Relaxed structures from a DFT study of an adatom of H on free-standing monolayer MoSi2N4

They can include metastable forms and reference structures, such as a clean host or a free molecule. Learned potentials proposed many of the starting structures, and made any amorphous part.

A slab (HMo36N144Si72, charge -2, net moment 1 μB), relaxed in r2SCAN+rVV10:
253
Lattice="17.3378 0 0 -8.6689 15.015 0 0 0 23" pbc="T T F"
N 1.445 0.834 7.026
N 4.334 0.835 7.027
N 7.224 0.835 7.027
N 10.114 0.834 7.027
N 13.003 0.834 7.026
N 15.893 0.84 7.007
N 0 3.338 7.024
N 2.89 3.337 7.027
N 5.779 3.337 7.027
N 8.669 3.337 7.027
N 11.558 3.337 7.027
N 14.448 3.338 7.024
N -1.445 5.84 7.025
N 1.445 5.839 7.026
N 4.335 5.839 7.027
N 7.224 5.839 7.027
N 10.113 5.839 7.027
N 13.003 5.84 7.026
N -2.89 8.342 7.025
N 0 8.342 7.025
N 2.89 8.341 7.026
N 5.779 8.342 7.027
N 8.668 8.342 7.027
N 11.559 8.342 7.026
N -4.334 10.844 7.025
N -1.445 10.844 7.025
N 1.444 10.844 7.025
N 4.333 10.843 7.024
N 7.224 10.844 7.026
N 10.115 10.843 7.024
N -5.778 13.346 7.024
N -2.889 13.347 7.026
N -0.001 13.347 7.026
N 2.888 13.346 7.024
N 5.775 13.344 7.007
N 8.673 13.344 7.007
Si -0.002 1.668 7.537
Si 2.887 1.667 7.539
Si 5.778 1.668 7.538
Si 8.67 1.668 7.538
Si 11.561 1.667 7.538
Si 14.45 1.668 7.538
Si -1.445 4.17 7.536
Si 1.444 4.17 7.537
Si 4.334 4.17 7.538
Si 7.224 4.171 7.538
Si 10.114 4.17 7.538
Si 13.005 4.17 7.537
Si -2.89 6.673 7.536
Si 0 6.673 7.536
Si 2.889 6.674 7.537
Si 5.779 6.674 7.538
Si 8.669 6.674 7.538
Si 11.559 6.674 7.537
Si -4.335 9.176 7.536
Si -1.445 9.176 7.536
Si 1.445 9.176 7.536
Si 4.335 9.178 7.537
Si 7.224 9.178 7.539
Si 10.113 9.177 7.537
Si -5.78 11.679 7.536
Si -2.89 11.678 7.536
Si 0 11.679 7.536
Si 2.89 11.679 7.536
Si 5.779 11.681 7.537
Si 8.669 11.681 7.538
Si -7.226 14.18 7.538
Si -4.336 14.18 7.537
Si -1.445 14.181 7.537
Si 1.446 14.18 7.537
Si 4.336 14.18 7.538
Si 7.224 14.181 7.505
N 7.223 14.181 9.223
N -0.004 1.669 9.262
N 2.886 1.668 9.266
N 5.778 1.667 9.266
N 8.671 1.669 9.266
N 11.559 1.668 9.265
N 14.453 1.667 9.262
N -1.446 4.172 9.263
N 1.444 4.168 9.264
N 4.335 4.171 9.266
N 7.222 4.172 9.266
N 10.114 4.169 9.266
N 13.005 4.17 9.264
N -2.89 6.672 9.264
N 0.001 6.675 9.264
N 2.888 6.674 9.264
N 5.78 6.673 9.266
N 8.67 6.675 9.266
N 11.557 6.675 9.265
N -4.333 9.177 9.264
N -1.446 9.177 9.264
N 1.445 9.174 9.264
N 4.337 9.178 9.264
N 7.223 9.179 9.266
N 10.113 9.176 9.264
N -5.78 11.679 9.264
N -2.89 11.677 9.264
N 0.001 11.679 9.264
N 2.888 11.679 9.263
N 5.777 11.681 9.262
N 8.672 11.684 9.262
N -7.227 14.175 9.262
N -4.335 14.182 9.264
N -1.447 14.182 9.265
N 1.447 14.179 9.264
N 4.338 14.177 9.262
Mo 5.777 0 10.508
Mo 8.67 -0.001 10.508
Mo 11.564 -0.001 10.509
Mo -1.444 2.5 10.507
Mo 1.44 2.498 10.508
Mo 4.331 2.501 10.509
Mo 7.224 2.502 10.509
Mo 10.116 2.501 10.509
Mo 13.007 2.498 10.508
Mo -2.889 5.004 10.507
Mo -0.001 5.004 10.507
Mo 2.888 5.004 10.508
Mo 5.779 5.005 10.509
Mo 8.669 5.005 10.509
Mo 11.56 5.004 10.508
Mo -4.335 7.508 10.508
Mo -1.445 7.507 10.507
Mo 1.445 7.508 10.508
Mo 4.335 7.509 10.508
Mo 7.224 7.511 10.509
Mo 10.113 7.51 10.508
Mo -5.781 10.011 10.507
Mo -2.89 10.01 10.508
Mo 0 10.01 10.507
Mo 2.89 10.011 10.507
Mo 5.781 10.016 10.509
Mo 8.667 10.016 10.509
Mo -7.227 12.514 10.508
Mo -4.336 12.513 10.507
Mo -1.445 12.512 10.508
Mo 1.446 12.513 10.507
Mo 4.337 12.513 10.508
Mo 7.224 12.544 10.5
Mo -5.785 15.013 10.509
Mo 5.807 14.999 10.5
Mo 8.641 15 10.5
N -1.446 4.173 11.749
N 1.444 4.169 11.75
N 13.005 4.171 11.75
N 4.336 9.178 11.75
N -5.78 11.679 11.749
N 2.887 11.679 11.75
N 1.446 14.179 11.75
N 7.223 14.181 11.685
N -0.011 1.659 11.755
N 2.884 1.666 11.752
N 5.778 1.666 11.752
N 8.671 1.668 11.752
N 11.561 1.667 11.752
N 14.461 1.657 11.754
N 4.335 4.172 11.752
N 7.222 4.172 11.752
N 10.115 4.169 11.751
N -2.89 6.672 11.751
N 0.001 6.674 11.751
N 2.888 6.674 11.751
N 5.779 6.673 11.752
N 8.67 6.676 11.752
N 11.557 6.675 11.751
N -4.333 9.177 11.751
N -1.446 9.177 11.751
N 1.445 9.174 11.751
N 7.223 9.182 11.752
N 10.113 9.175 11.75
N -2.89 11.677 11.751
N 0.001 11.679 11.751
N 5.782 11.693 11.755
N 8.667 11.696 11.755
N -7.24 14.174 11.755
N -4.334 14.182 11.75
N -1.447 14.181 11.751
N 4.351 14.176 11.754
Si -0.015 1.648 13.478
Si 14.463 1.647 13.477
Si 2.881 1.664 13.482
Si 5.776 1.667 13.481
Si 8.671 1.667 13.48
Si 11.567 1.663 13.481
Si -1.445 4.165 13.48
Si 1.44 4.166 13.478
Si 4.332 4.17 13.481
Si 7.224 4.171 13.481
Si 10.116 4.169 13.48
Si 13.008 4.166 13.478
Si -2.889 6.672 13.48
Si 0 6.672 13.48
Si 2.889 6.674 13.48
Si 5.779 6.677 13.481
Si 8.669 6.677 13.481
Si 11.559 6.674 13.48
Si -4.336 9.177 13.48
Si -1.445 9.176 13.48
Si 1.446 9.177 13.48
Si 4.336 9.183 13.478
Si 7.224 9.186 13.482
Si 10.112 9.183 13.479
Si -5.785 11.682 13.48
Si -2.892 11.679 13.48
Si 0.002 11.679 13.48
Si 2.895 11.682 13.48
Si 5.79 11.702 13.478
Si 8.658 11.703 13.478
Si -7.25 14.179 13.478
Si -4.341 14.179 13.479
Si -1.445 14.18 13.48
Si 1.452 14.179 13.478
Si 4.36 14.178 13.477
N 1.438 0.831 13.993
N 4.332 0.834 13.989
N 7.224 0.835 13.989
N 10.116 0.834 13.988
N 13.01 0.831 13.992
N 0 3.333 13.981
N 2.888 3.335 13.988
N 5.779 3.336 13.99
N 8.669 3.337 13.989
N 11.56 3.335 13.988
N 14.448 3.332 13.98
N -1.445 5.838 13.988
N 1.445 5.838 13.988
N 4.334 5.839 13.989
N 7.224 5.84 13.99
N 10.113 5.839 13.989
N 13.003 5.838 13.988
N -2.89 8.341 13.989
N 0 8.342 13.989
N 2.891 8.342 13.988
N 5.78 8.344 13.989
N 8.668 8.344 13.989
N 11.557 8.342 13.989
N -4.336 10.845 13.989
N -1.445 10.845 13.989
N 1.446 10.845 13.989
N 4.338 10.847 13.981
N 10.109 10.847 13.981
N 7.224 10.852 13.993
N -5.783 13.349 13.981
N -2.891 13.347 13.989
N 0.001 13.348 13.988
N 2.894 13.349 13.981
N 15.893 0.863 14.062
N 5.755 13.333 14.062
N 8.693 13.333 14.063
Si 7.224 14.181 14.505
H 7.223 14.182 15.993

A slab (HMo36N144Si72, charge -1, net moment 2 μB), relaxed in HSE06:
253
Lattice="17.2989 0 0 -8.6494 14.9813 0 0 0 23" pbc="T T F"
N 1.443 0.833 7.506
N 4.325 0.833 7.511
N 7.208 0.833 7.511
N 10.09 0.833 7.511
N 12.973 0.832 7.506
N 15.857 0.833 7.505
N 0.001 3.331 7.506
N 2.884 3.33 7.51
N 5.766 3.33 7.512
N 8.649 3.33 7.512
N 11.532 3.33 7.51
N 14.415 3.331 7.506
N -1.442 5.828 7.507
N 1.442 5.827 7.511
N 4.325 5.826 7.512
N 7.208 5.826 7.512
N 10.091 5.826 7.512
N 12.974 5.827 7.511
N -2.883 8.324 7.51
N 0 8.324 7.51
N 2.883 8.323 7.511
N 5.766 8.323 7.512
N 8.649 8.323 7.512
N 11.532 8.323 7.511
N -4.324 10.82 7.51
N -1.442 10.82 7.51
N 1.441 10.82 7.51
N 4.325 10.819 7.511
N 7.208 10.819 7.51
N 10.091 10.819 7.511
N -5.765 13.316 7.507
N -2.883 13.317 7.51
N -0.001 13.317 7.51
N 2.881 13.316 7.507
N 5.765 13.316 7.506
N 8.65 13.316 7.506
Si 0.001 1.666 8.007
Si 2.884 1.665 8.014
Si 5.767 1.665 8.017
Si 8.649 1.665 8.017
Si 11.531 1.665 8.014
Si 14.414 1.666 8.007
Si -1.442 4.164 8.009
Si 1.443 4.163 8.014
Si 4.326 4.162 8.018
Si 7.208 4.162 8.018
Si 10.09 4.162 8.018
Si 12.973 4.163 8.014
Si -2.883 6.66 8.015
Si 0 6.66 8.015
Si 2.884 6.659 8.018
Si 5.767 6.658 8.018
Si 8.649 6.658 8.018
Si 11.532 6.659 8.018
Si -4.325 9.155 8.017
Si -1.442 9.156 8.016
Si 1.442 9.155 8.017
Si 4.325 9.155 8.018
Si 7.208 9.154 8.018
Si 10.091 9.155 8.018
Si -5.765 11.651 8.015
Si -2.883 11.652 8.016
Si 0 11.652 8.016
Si 2.882 11.651 8.015
Si 5.766 11.651 8.014
Si 8.65 11.651 8.015
Si -7.206 14.148 8.009
Si -4.324 14.149 8.015
Si -1.442 14.149 8.017
Si 1.44 14.149 8.015
Si 4.323 14.148 8.009
Si 7.208 14.148 8.007
N 0.003 1.667 9.738
N 2.884 1.667 9.746
N 5.767 1.666 9.748
N 8.649 1.666 9.748
N 11.532 1.667 9.746
N 14.412 1.667 9.738
N -1.442 4.165 9.74
N 1.444 4.161 9.746
N 4.325 4.162 9.748
N 7.208 4.162 9.748
N 10.09 4.162 9.748
N 12.972 4.161 9.746
N -2.884 6.66 9.746
N 0 6.66 9.746
N 2.884 6.658 9.748
N 5.766 6.658 9.748
N 8.649 6.658 9.748
N 11.532 6.658 9.748
N -4.325 9.155 9.747
N -1.442 9.156 9.746
N 1.442 9.155 9.747
N 4.325 9.155 9.748
N 7.208 9.155 9.748
N 10.09 9.155 9.748
N -5.766 11.651 9.746
N -2.883 11.652 9.746
N 0 11.652 9.746
N 2.882 11.651 9.746
N 5.768 11.651 9.746
N 8.648 11.651 9.746
N -7.205 14.147 9.74
N -4.324 14.149 9.746
N -1.442 14.149 9.747
N 1.44 14.149 9.746
N 4.322 14.147 9.74
N 7.208 14.145 9.738
Mo 2.885 0 10.971
Mo 5.767 0 10.974
Mo 8.649 0 10.974
Mo 11.53 0 10.971
Mo -1.442 2.502 10.958
Mo 1.444 2.499 10.973
Mo 4.326 2.498 10.975
Mo 7.208 2.497 10.976
Mo 10.089 2.498 10.975
Mo 12.972 2.499 10.973
Mo -2.884 4.996 10.971
Mo 0.001 4.996 10.971
Mo 2.884 4.995 10.975
Mo 5.767 4.994 10.976
Mo 8.649 4.994 10.976
Mo 11.531 4.995 10.975
Mo -4.325 7.492 10.974
Mo -1.442 7.492 10.973
Mo 1.442 7.492 10.974
Mo 4.325 7.491 10.976
Mo 7.208 7.49 10.976
Mo 10.091 7.491 10.976
Mo -5.766 9.987 10.974
Mo -2.883 9.988 10.974
Mo 0 9.988 10.974
Mo 2.883 9.987 10.974
Mo 5.766 9.986 10.975
Mo 8.65 9.986 10.975
Mo -7.207 12.483 10.971
Mo -4.324 12.484 10.973
Mo -1.442 12.484 10.974
Mo 1.441 12.484 10.973
Mo 4.323 12.483 10.971
Mo 7.208 12.482 10.973
Mo -8.645 14.979 10.958
Mo 5.762 14.979 10.958
N -0.02 1.653 12.191
N 2.883 1.663 12.203
N 5.766 1.664 12.203
N 8.649 1.664 12.203
N 11.533 1.663 12.203
N 14.436 1.653 12.191
N -1.442 4.158 12.195
N 1.44 4.162 12.203
N 4.325 4.162 12.204
N 7.208 4.162 12.204
N 10.091 4.162 12.204
N 12.976 4.162 12.203
N -2.883 6.658 12.201
N 0 6.658 12.201
N 2.883 6.659 12.204
N 5.766 6.658 12.204
N 8.649 6.658 12.204
N 11.533 6.659 12.204
N -4.324 9.156 12.202
N -1.442 9.155 12.202
N 1.441 9.156 12.203
N 4.324 9.155 12.204
N 7.208 9.155 12.204
N 10.091 9.155 12.204
N -5.767 11.653 12.201
N -2.883 11.652 12.202
N 0 11.652 12.202
N 2.883 11.653 12.201
N 5.765 11.653 12.203
N 8.651 11.653 12.203
N -4.325 14.149 12.201
N -1.442 14.149 12.202
N 1.442 14.149 12.201
N -7.211 14.151 12.195
N 4.327 14.151 12.195
N 7.208 14.173 12.191
Si 0.074 1.707 13.876
Si 2.902 1.669 13.928
Si 5.771 1.665 13.931
Si 8.645 1.665 13.931
Si 11.513 1.669 13.928
Si 14.341 1.707 13.876
Si -1.442 4.173 13.915
Si 1.455 4.176 13.928
Si 4.33 4.165 13.931
Si 7.208 4.163 13.932
Si 10.085 4.165 13.931
Si 12.961 4.176 13.928
Si -2.884 6.663 13.928
Si 0.001 6.663 13.928
Si 2.886 6.662 13.931
Si 5.767 6.658 13.932
Si 8.649 6.658 13.932
Si 11.53 6.662 13.931
Si 7.208 9.149 13.931
Si -4.324 9.156 13.93
Si -1.442 9.157 13.929
Si 1.441 9.156 13.93
Si 4.323 9.151 13.931
Si 10.093 9.151 13.931
Si -5.763 11.649 13.928
Si 2.879 11.649 13.928
Si 5.76 11.633 13.928
Si 8.655 11.633 13.928
Si -2.882 11.651 13.929
Si -0.001 11.651 13.929
Si -7.198 14.143 13.914
Si -4.32 14.147 13.928
Si -1.442 14.148 13.93
Si 1.437 14.148 13.928
Si 4.315 14.143 13.914
Si 7.208 14.063 13.876
N 1.444 0.833 14.44
N 4.329 0.831 14.443
N 7.208 0.831 14.441
N 10.087 0.831 14.443
N 12.972 0.833 14.44
N 0.002 3.331 14.44
N 2.885 3.33 14.442
N 5.767 3.329 14.442
N 8.649 3.329 14.442
N 11.531 3.33 14.442
N 14.414 3.331 14.44
N -1.442 5.825 14.438
N 1.442 5.83 14.443
N 4.325 5.827 14.442
N 7.208 5.826 14.442
N 10.091 5.827 14.442
N 12.974 5.83 14.443
N -2.882 8.324 14.44
N -0.001 8.324 14.44
N 2.882 8.324 14.442
N 5.765 8.323 14.442
N 8.65 8.323 14.442
N 11.534 8.324 14.442
N -4.324 10.82 14.44
N -1.442 10.82 14.44
N 1.441 10.82 14.44
N 4.321 10.817 14.443
N 7.208 10.818 14.442
N 10.095 10.817 14.443
N -5.768 13.318 14.438
N -2.883 13.316 14.44
N 0 13.316 14.44
N 2.884 13.318 14.438
N 5.765 13.314 14.44
N 8.65 13.314 14.44
N 15.857 0.832 14.473
H 15.858 0.831 15.495

A slab (HMo36N144Si72, charge +1), relaxed in rev-vdW-DF2:
253
Lattice="17.4158 0 0 -8.7079 15.0825 0 0 0 23" pbc="T T F"
N 1.452 0.838 7.464
N 4.354 0.838 7.469
N 7.257 0.838 7.469
N 10.159 0.838 7.469
N 13.061 0.838 7.464
N 15.965 0.838 7.464
N 0.001 3.353 7.464
N 2.903 3.352 7.468
N 5.805 3.352 7.469
N 8.708 3.352 7.469
N 11.61 3.352 7.468
N 14.513 3.353 7.464
N -1.451 5.867 7.466
N 1.452 5.865 7.469
N 4.354 5.865 7.469
N 7.257 5.865 7.469
N 10.159 5.865 7.469
N 13.061 5.865 7.469
N -2.903 8.379 7.468
N 0 8.379 7.468
N 2.903 8.379 7.469
N 5.806 8.379 7.469
N 8.708 8.379 7.469
N 11.61 8.379 7.469
N -4.354 10.893 7.468
N -1.451 10.893 7.468
N 1.451 10.893 7.468
N 4.354 10.893 7.469
N 7.257 10.892 7.468
N 10.159 10.893 7.469
N -5.804 13.406 7.466
N -2.902 13.407 7.468
N 0 13.407 7.468
N 2.902 13.406 7.466
N 5.805 13.406 7.464
N 8.708 13.406 7.464
Si 0.001 1.677 7.953
Si 2.904 1.677 7.96
Si 5.806 1.677 7.963
Si 8.707 1.677 7.963
Si 11.609 1.677 7.96
Si 14.512 1.677 7.953
Si -1.451 4.191 7.955
Si 1.453 4.19 7.96
Si 4.355 4.19 7.963
Si 7.257 4.19 7.963
Si 10.158 4.19 7.963
Si 13.061 4.19 7.96
Si -2.903 6.704 7.961
Si 0 6.704 7.961
Si 2.904 6.703 7.963
Si 5.806 6.703 7.963
Si 8.708 6.703 7.963
Si 11.61 6.703 7.963
Si -4.354 9.217 7.962
Si -1.451 9.217 7.962
Si 1.452 9.217 7.962
Si 4.354 9.216 7.963
Si 7.257 9.216 7.963
Si 10.159 9.216 7.963
Si -5.805 11.73 7.961
Si -2.902 11.731 7.962
Si 0 11.731 7.962
Si 2.902 11.73 7.961
Si 5.805 11.729 7.96
Si 8.708 11.729 7.96
Si -7.255 14.244 7.955
Si -4.353 14.244 7.961
Si -1.451 14.245 7.962
Si 1.45 14.244 7.961
Si 4.352 14.244 7.954
Si 7.257 14.243 7.953
N 0.003 1.677 9.702
N 2.902 1.678 9.709
N 5.805 1.677 9.71
N 8.708 1.677 9.71
N 11.612 1.678 9.709
N 14.511 1.677 9.702
N -1.451 4.191 9.703
N 1.453 4.188 9.709
N 4.354 4.19 9.71
N 7.257 4.19 9.71
N 10.159 4.19 9.71
N 13.06 4.188 9.709
N -2.903 6.703 9.708
N 0.001 6.703 9.708
N 2.904 6.702 9.71
N 5.806 6.703 9.71
N 8.708 6.703 9.71
N 11.61 6.702 9.71
N -4.355 9.217 9.709
N -1.451 9.217 9.708
N 1.452 9.217 9.709
N 4.355 9.217 9.71
N 7.257 9.217 9.71
N 10.158 9.217 9.71
N -5.806 11.731 9.708
N -2.903 11.731 9.708
N 0 11.731 9.708
N 2.903 11.731 9.708
N 5.808 11.73 9.709
N 8.705 11.731 9.709
N -7.255 14.244 9.703
N -4.354 14.245 9.708
N -1.451 14.245 9.709
N 1.451 14.245 9.708
N 4.353 14.244 9.703
N 7.257 14.242 9.702
Mo -1.451 2.517 10.94
Mo -8.705 15.081 10.94
Mo 5.803 15.081 10.94
Mo 2.903 0.001 10.952
Mo 5.805 0.001 10.954
Mo 8.708 0.001 10.954
Mo 11.61 0.001 10.952
Mo 1.452 2.514 10.955
Mo 4.354 2.514 10.955
Mo 7.257 2.514 10.955
Mo 10.159 2.514 10.955
Mo 13.061 2.514 10.955
Mo -2.904 5.028 10.952
Mo 0.001 5.028 10.952
Mo 2.903 5.028 10.955
Mo 5.806 5.028 10.956
Mo 8.708 5.028 10.956
Mo 11.61 5.028 10.955
Mo -4.354 7.541 10.954
Mo -1.451 7.541 10.953
Mo 1.452 7.541 10.954
Mo 4.355 7.541 10.955
Mo 7.257 7.541 10.956
Mo 10.159 7.541 10.955
Mo -5.806 10.055 10.954
Mo -2.903 10.055 10.953
Mo 0 10.055 10.953
Mo 2.903 10.055 10.954
Mo 5.806 10.054 10.955
Mo 8.708 10.054 10.955
Mo -7.257 12.568 10.952
Mo -4.354 12.569 10.953
Mo -1.451 12.569 10.953
Mo 1.452 12.569 10.953
Mo 4.354 12.568 10.952
Mo 7.257 12.568 10.955
N -0.022 1.663 12.193
N 2.902 1.674 12.202
N 5.805 1.676 12.201
N 8.708 1.676 12.201
N 11.612 1.674 12.202
N 14.536 1.663 12.194
N -1.451 4.186 12.194
N 1.45 4.189 12.202
N 4.354 4.19 12.202
N 7.257 4.19 12.201
N 10.159 4.19 12.202
N 13.064 4.189 12.202
N -2.903 6.702 12.199
N 0 6.702 12.199
N 2.903 6.703 12.201
N 5.805 6.703 12.201
N 8.708 6.703 12.201
N 11.611 6.703 12.201
N -4.354 9.217 12.199
N -1.451 9.217 12.198
N 1.452 9.217 12.199
N 4.354 9.217 12.201
N 7.257 9.217 12.202
N 10.159 9.217 12.201
N -5.806 11.731 12.199
N -2.903 11.731 12.198
N 0 11.731 12.198
N 2.904 11.731 12.199
N 5.805 11.732 12.202
N 8.709 11.732 12.202
N -7.26 14.247 12.194
N -4.355 14.245 12.199
N -1.451 14.245 12.199
N 1.452 14.245 12.199
N 4.357 14.247 12.194
N 7.257 14.27 12.193
Si 0.073 1.718 13.895
Si 2.922 1.68 13.944
Si 5.81 1.677 13.945
Si 8.703 1.677 13.945
Si 11.592 1.68 13.944
Si 14.441 1.718 13.896
Si -1.451 4.201 13.931
Si 1.465 4.204 13.944
Si 4.359 4.193 13.946
Si 7.257 4.191 13.946
Si 10.154 4.193 13.945
Si 13.049 4.204 13.944
Si -2.904 6.708 13.942
Si 0.001 6.708 13.942
Si 2.906 6.707 13.945
Si 5.806 6.703 13.946
Si 8.707 6.703 13.946
Si 11.607 6.707 13.945
Si -4.353 9.217 13.944
Si -1.451 9.219 13.943
Si 1.451 9.217 13.944
Si 4.353 9.213 13.945
Si 7.257 9.211 13.946
Si 10.161 9.213 13.945
Si -5.802 11.728 13.942
Si -2.901 11.73 13.943
Si -0.001 11.73 13.943
Si 2.899 11.728 13.942
Si 5.8 11.712 13.944
Si 8.714 11.712 13.944
Si -7.247 14.239 13.931
Si -4.349 14.243 13.942
Si -1.451 14.244 13.944
Si 1.447 14.243 13.942
Si 4.344 14.239 13.931
Si 7.257 14.161 13.895
N 1.455 0.838 14.444
N 4.358 0.836 14.445
N 7.257 0.837 14.443
N 10.155 0.836 14.445
N 13.058 0.838 14.444
N 0.002 3.355 14.444
N 2.904 3.353 14.445
N 5.806 3.351 14.444
N 8.707 3.351 14.444
N 11.609 3.353 14.445
N 14.511 3.355 14.444
N -1.451 5.865 14.44
N 1.452 5.87 14.445
N 4.354 5.866 14.444
N 7.257 5.865 14.444
N 10.159 5.866 14.444
N 13.061 5.87 14.445
N -2.902 8.38 14.441
N -0.001 8.38 14.441
N 2.901 8.38 14.443
N 5.805 8.379 14.444
N 8.709 8.379 14.444
N 11.612 8.38 14.443
N -4.353 10.893 14.441
N -1.451 10.893 14.44
N 1.45 10.893 14.441
N 4.35 10.89 14.445
N 7.257 10.891 14.445
N 10.163 10.89 14.445
N -5.806 13.407 14.44
N -2.902 13.406 14.441
N 0 13.406 14.441
N 2.903 13.407 14.44
N 5.803 13.404 14.444
N 8.71 13.404 14.444
N 15.965 0.838 14.499
H 15.965 0.836 15.536
